Relaxed structures from a DFT study of SiO adsorbed on Al/Co-terminated CoAl(110)

They can include metastable forms and reference structures, such as a clean host or a free molecule. Learned potentials proposed many of the starting structures, and made any amorphous part.

A slab (Al32Co32OSi), relaxed in rev-vdW-DF2 with the first 32 atoms held:
66
Lattice="9.8332 0 0 -3.2777 9.2708 0 0 0 22.5" pbc="T T F"
Al 0 0 6
Co 2.458 0 6
Al 4.917 0 6
Co 7.375 0 6
Co -0.819 2.318 6
Al 1.639 2.318 6
Co 4.097 2.318 6
Al 6.555 2.318 6
Al -1.639 4.635 6
Co 0.819 4.635 6
Al 3.278 4.635 6
Co 5.736 4.635 6
Co -2.458 6.953 6
Al 0 6.953 6
Co 2.458 6.953 6
Al 4.917 6.953 6
Co 0.819 1.159 8.007
Al 3.278 1.159 8.007
Co 5.736 1.159 8.007
Al 8.194 1.159 8.007
Al 0 3.477 8.007
Co 2.458 3.477 8.007
Al 4.917 3.477 8.007
Co 7.375 3.477 8.007
Co -0.819 5.794 8.007
Al 1.639 5.794 8.007
Co 4.097 5.794 8.007
Al 6.555 5.794 8.007
Al -1.639 8.112 8.007
Co 0.819 8.112 8.007
Al 3.278 8.112 8.007
Co 5.736 8.112 8.007
Al 0.005 0.003 10.025
Co 2.444 -0.001 10.022
Al 4.915 0.002 10.001
Co -0.816 2.317 10.012
Al 1.649 2.335 9.995
Co 4.089 2.316 9.999
Al 6.543 2.321 10.016
Co 0.819 4.636 9.99
Al 3.273 4.635 10.013
Co 5.724 4.637 9.992
Al 8.187 4.633 9.994
Co -2.461 6.967 10.037
Al 0.007 6.952 10.009
Co 2.463 6.952 9.996
Al 4.915 6.954 10.029
Co 4.109 9.261 10.021
Co 5.68 1.153 11.933
Co 2.439 3.485 11.941
Co 7.353 3.515 11.929
Co -0.824 5.762 11.899
Co 4.076 5.779 11.939
Co 0.838 8.132 11.918
Co 0.798 1.229 11.968
Co 5.693 8.204 11.991
Al 8.092 1.224 12.104
Al 4.899 3.467 12.149
Al 1.62 5.805 12.141
Al 6.536 5.799 12.109
Al 3.261 8.114 12.147
Al 3.244 1.158 12.165
Al -0.02 3.506 12.152
Al -1.56 8.059 12.176
O 7.021 7.854 13.588
Si 0.082 0.227 13.811

A slab (Al32Co32OSi), relaxed in rev-vdW-DF2 with the first 32 atoms held:
66
Lattice="9.8332 0 0 -3.2777 9.2708 0 0 0 22.5" pbc="T T F"
Al 0 0 6
Co 2.458 0 6
Al 4.917 0 6
Co 7.375 0 6
Co -0.819 2.318 6
Al 1.639 2.318 6
Co 4.097 2.318 6
Al 6.555 2.318 6
Al -1.639 4.635 6
Co 0.819 4.635 6
Al 3.278 4.635 6
Co 5.736 4.635 6
Co -2.458 6.953 6
Al 0 6.953 6
Co 2.458 6.953 6
Al 4.917 6.953 6
Co 0.819 1.159 8.007
Al 3.278 1.159 8.007
Co 5.736 1.159 8.007
Al 8.194 1.159 8.007
Al 0 3.477 8.007
Co 2.458 3.477 8.007
Al 4.917 3.477 8.007
Co 7.375 3.477 8.007
Co -0.819 5.794 8.007
Al 1.639 5.794 8.007
Co 4.097 5.794 8.007
Al 6.555 5.794 8.007
Al -1.639 8.112 8.007
Co 0.819 8.112 8.007
Al 3.278 8.112 8.007
Co 5.736 8.112 8.007
Al -0.001 0.005 10.013
Co 2.457 0.008 10
Al 4.914 0.001 10
Co -0.82 2.318 9.99
Al 1.627 2.302 9.995
Co 4.093 2.332 10.023
Al 6.559 2.311 10.009
Al -1.639 4.643 9.994
Co 0.821 4.632 10.012
Al 3.276 4.63 10.025
Co 5.722 4.633 10.037
Co 2.472 6.945 10.02
Al -0.007 6.964 10.016
Al 4.916 6.955 10.028
Co 7.369 6.964 9.992
Co 4.1 9.267 9.996
Co 5.722 1.135 11.918
Co 0.805 1.174 11.941
Co 7.404 3.492 11.898
Co -0.863 5.802 11.928
Co 5.743 8.136 11.939
Co 0.806 8.166 11.932
Co 2.386 3.474 11.968
Co 3.996 5.805 11.989
Al 8.178 1.174 12.14
Al 6.544 5.811 12.11
Al 1.543 5.869 12.104
Al -1.636 8.132 12.149
Al 3.27 8.127 12.146
Al 3.268 1.191 12.165
Al 4.993 3.419 12.175
Al -0.034 3.486 12.152
O 4.771 4.672 13.585
Si 3.093 4.486 13.811

A slab (Al32Co32OSi), relaxed in rev-vdW-DF2 with the first 32 atoms held:
66
Lattice="9.8332 0 0 -3.2777 9.2708 0 0 0 22.5" pbc="T T F"
Al 0 0 6
Co 2.458 0 6
Al 4.917 0 6
Co 7.375 0 6
Co -0.819 2.318 6
Al 1.639 2.318 6
Co 4.097 2.318 6
Al 6.555 2.318 6
Al -1.639 4.635 6
Co 0.819 4.635 6
Al 3.278 4.635 6
Co 5.736 4.635 6
Co -2.458 6.953 6
Al 0 6.953 6
Co 2.458 6.953 6
Al 4.917 6.953 6
Co 0.819 1.159 8.007
Al 3.278 1.159 8.007
Co 5.736 1.159 8.007
Al 8.194 1.159 8.007
Al 0 3.477 8.007
Co 2.458 3.477 8.007
Al 4.917 3.477 8.007
Co 7.375 3.477 8.007
Co -0.819 5.794 8.007
Al 1.639 5.794 8.007
Co 4.097 5.794 8.007
Al 6.555 5.794 8.007
Al -1.639 8.112 8.007
Co 0.819 8.112 8.007
Al 3.278 8.112 8.007
Co 5.736 8.112 8.007
Al 0.002 0.003 10.029
Co 2.45 0 10.001
Al 4.905 0.008 10.016
Co -0.816 2.31 10
Al 1.639 2.318 10.02
Co 4.094 2.325 10.001
Al 6.556 2.318 10.003
Al -1.627 4.627 10.015
Co 0.828 4.635 10
Al 3.276 4.633 10.029
Co 5.731 4.639 10.003
Co 2.463 6.949 10.003
Al 0 6.953 10.003
Al 4.917 6.953 10.015
Co 7.37 6.957 10.003
Co 4.102 9.268 10.003
Co 5.736 1.2 11.928
Co 7.376 3.436 11.927
Co -0.781 5.807 11.928
Co 0.781 8.098 11.927
Co 0.823 1.164 11.952
Co 2.454 3.471 11.952
Co 4.129 5.84 11.994
Co 5.704 8.066 11.995
Al 3.286 1.153 12.145
Al -0.008 3.482 12.144
Al 6.634 5.739 12.073
Al 3.199 8.167 12.075
Al 8.2 1.129 12.172
Al 4.912 3.506 12.171
Al 1.668 5.799 12.171
Al -1.669 8.107 12.172
Si 4.918 6.951 13.771
O 4.927 6.948 15.309

A slab (Al32Co32OSi), relaxed in rev-vdW-DF2 with the first 32 atoms held:
66
Lattice="9.8332 0 0 -3.2777 9.2708 0 0 0 22.5" pbc="T T F"
Al 0 0 6
Co 2.458 0 6
Al 4.917 0 6
Co 7.375 0 6
Co -0.819 2.318 6
Al 1.639 2.318 6
Co 4.097 2.318 6
Al 6.555 2.318 6
Al -1.639 4.635 6
Co 0.819 4.635 6
Al 3.278 4.635 6
Co 5.736 4.635 6
Co -2.458 6.953 6
Al 0 6.953 6
Co 2.458 6.953 6
Al 4.917 6.953 6
Co 0.819 1.159 8.007
Al 3.278 1.159 8.007
Co 5.736 1.159 8.007
Al 8.194 1.159 8.007
Al 0 3.477 8.007
Co 2.458 3.477 8.007
Al 4.917 3.477 8.007
Co 7.375 3.477 8.007
Co -0.819 5.794 8.007
Al 1.639 5.794 8.007
Co 4.097 5.794 8.007
Al 6.555 5.794 8.007
Al -1.639 8.112 8.007
Co 0.819 8.112 8.007
Al 3.278 8.112 8.007
Co 5.736 8.112 8.007
Co 2.466 0.001 9.999
Co 7.371 0 10.012
Al 1.641 2.316 10
Co 4.112 2.319 10.022
Al 6.551 2.314 10.025
Co 9.002 2.328 10.021
Al -1.637 4.635 10.028
Co 0.815 4.637 9.996
Al 3.27 4.637 10.009
Co 5.739 4.622 10.037
Co -2.446 6.952 9.992
Al 0.005 6.954 10.013
Co 2.459 6.953 9.99
Al 4.924 6.955 9.994
Al -3.266 9.268 10.016
Al 1.628 9.254 9.995
Co 0.875 1.164 11.933
Co 2.44 3.456 11.918
Co -0.799 5.809 11.939
Co 4.102 5.827 11.899
Co 0.839 8.103 11.941
Co 5.758 8.074 11.929
Co 5.758 1.089 11.968
Co 7.419 3.386 11.99
Al 8.297 1.093 12.104
Al 0.017 3.475 12.147
Al 1.658 5.783 12.141
Al 6.575 5.79 12.109
Al -1.621 8.121 12.149
Al 3.311 1.16 12.165
Al 4.838 3.53 12.175
Al 3.298 8.083 12.151
O 6.09 3.738 13.588
Si 6.472 2.094 13.809

A slab (Al32Co32OSi), relaxed in rev-vdW-DF2 with the first 32 atoms held:
66
Lattice="9.8332 0 0 -3.2777 9.2708 0 0 0 22.5" pbc="T T F"
Al 0 0 6
Co 2.458 0 6
Al 4.917 0 6
Co 7.375 0 6
Co -0.819 2.318 6
Al 1.639 2.318 6
Co 4.097 2.318 6
Al 6.555 2.318 6
Al -1.639 4.635 6
Co 0.819 4.635 6
Al 3.278 4.635 6
Co 5.736 4.635 6
Co -2.458 6.953 6
Al 0 6.953 6
Co 2.458 6.953 6
Al 4.917 6.953 6
Co 0.819 1.159 8.007
Al 3.278 1.159 8.007
Co 5.736 1.159 8.007
Al 8.194 1.159 8.007
Al 0 3.477 8.007
Co 2.458 3.477 8.007
Al 4.917 3.477 8.007
Co 7.375 3.477 8.007
Co -0.819 5.794 8.007
Al 1.639 5.794 8.007
Co 4.097 5.794 8.007
Al 6.555 5.794 8.007
Al -1.639 8.112 8.007
Co 0.819 8.112 8.007
Al 3.278 8.112 8.007
Co 5.736 8.112 8.007
Co 7.373 0.004 9.995
Al 1.638 2.311 9.986
Co 4.113 2.328 10.049
Al 6.553 2.32 10.022
Co 9.01 2.319 9.995
Al -1.636 4.646 10.012
Co 0.812 4.637 9.991
Al 3.271 4.64 10.028
Co 5.731 4.617 10.049
Co -2.453 6.952 9.998
Al 0.001 6.952 10.014
Co 2.454 6.96 9.991
Al 4.923 6.956 9.986
Al -3.269 9.265 10.011
Co -0.816 9.266 9.998
Al 1.63 9.265 10.012
Co 0.845 1.174 11.921
Co 2.378 3.446 11.906
Co -0.814 5.803 11.943
Co 4.1 5.88 11.906
Co 0.813 8.104 11.943
Co 5.731 8.083 11.921
Co 5.766 1.158 11.972
Co 7.385 3.449 11.972
Al 8.265 1.109 12.082
Al 3.29 1.154 12.146
Al 1.651 5.786 12.134
Al 6.564 5.785 12.146
Al -0.027 3.476 12.154
Al -1.65 8.12 12.154
Al 3.269 8.138 12.154
Al 4.7 3.63 12.44
Si 6.444 2.397 13.688
O 5.187 3.286 14.209
